Relaxed structures: Fm-3m Al(110) on Pm-3m KTaO3(110)

2 cells of Al(110) on 1 of KTaO3(110), with [001] along [001]; the film is strained by +0.1% and +0.1% in the plane and +0.2% along its normal. The learned potential PET-MAD placed the film on the substrate, for up to three pairs of terminations. DFT then relaxed up to 6 Å on each side of the interface, with the rest of the substrate held and the rest of the film rigid, and the same atoms of each slab alone.

The interface (Al18K7O21Ta7), relaxed in r2SCAN+rVV10:
53
Lattice="3.982 0 0 0 5.6315 0 0 0 46.08" pbc="T T F"
O 1.993 3.974 6.778
K 3.981 5.551 7.544
O 0 2.581 8.133
Ta 1.983 2.902 8.213
O 1.992 1.135 9.328
O 1.988 4.091 9.615
Ta 1.99 0.048 10.901
O 0 5.622 10.939
K 3.981 2.818 10.955
O 1.991 1.408 12.316
O 1.991 4.224 12.316
K 0 0 13.724
O 0 2.816 13.724
Ta 1.991 2.816 13.724
O 1.991 1.408 15.132
O 1.991 4.224 15.132
O 0 0 16.54
Ta 1.991 0 16.54
K 0 2.816 16.54
O 1.991 1.408 17.948
O 1.991 4.224 17.948
K 0 0 19.355
O 0 2.816 19.355
Ta 1.991 2.816 19.355
O 1.992 1.402 20.819
O 1.992 4.21 20.768
K 3.979 2.786 22.144
Ta 1.987 0.001 22.166
O 0.002 5.586 22.198
O 1.994 4.059 23.514
O 1.996 1.195 23.734
Ta 1.973 2.827 24.906
O 0.003 2.654 24.977
K 3.979 5.574 25.228
O 1.996 4.109 26.302
Al 1.999 1.337 28.059
Al 1.999 4.153 28.061
Al 0.008 2.756 29.376
Al 0.008 5.543 29.356
Al 1.999 1.324 30.839
Al 1.998 4.149 30.889
Al 0.007 2.72 32.256
Al 0.007 5.572 32.26
Al 1.999 1.334 33.743
Al 1.999 4.149 33.743
Al 0.006 2.738 35.181
Al 0.006 5.554 35.181
Al 1.998 1.328 36.553
Al 1.998 4.144 36.553
Al 0.007 2.729 38.02
Al 0.007 5.545 38.02
Al 1.998 1.319 39.335
Al 1.998 4.135 39.335

The strained slab of Fm-3m Al(110) alone (Al18), relaxed in r2SCAN+rVV10:
18
Lattice="3.982 0 0 0 5.6315 0 0 0 25.6" pbc="T T F"
Al 2.002 1.291 7.155
Al 2.002 4.107 7.155
Al 0.011 2.699 8.447
Al 0.011 5.515 8.447
Al 2.002 1.293 9.924
Al 2.002 4.108 9.924
Al 0.011 2.701 11.32
Al 0.011 5.517 11.32
Al 2.002 1.295 12.795
Al 2.002 4.111 12.795
Al 0.01 2.7 14.233
Al 0.01 5.516 14.233
Al 2.002 1.29 15.605
Al 2.002 4.105 15.605
Al 0.011 2.691 17.072
Al 0.011 5.507 17.072
Al 2.002 1.281 18.387
Al 2.002 4.097 18.387
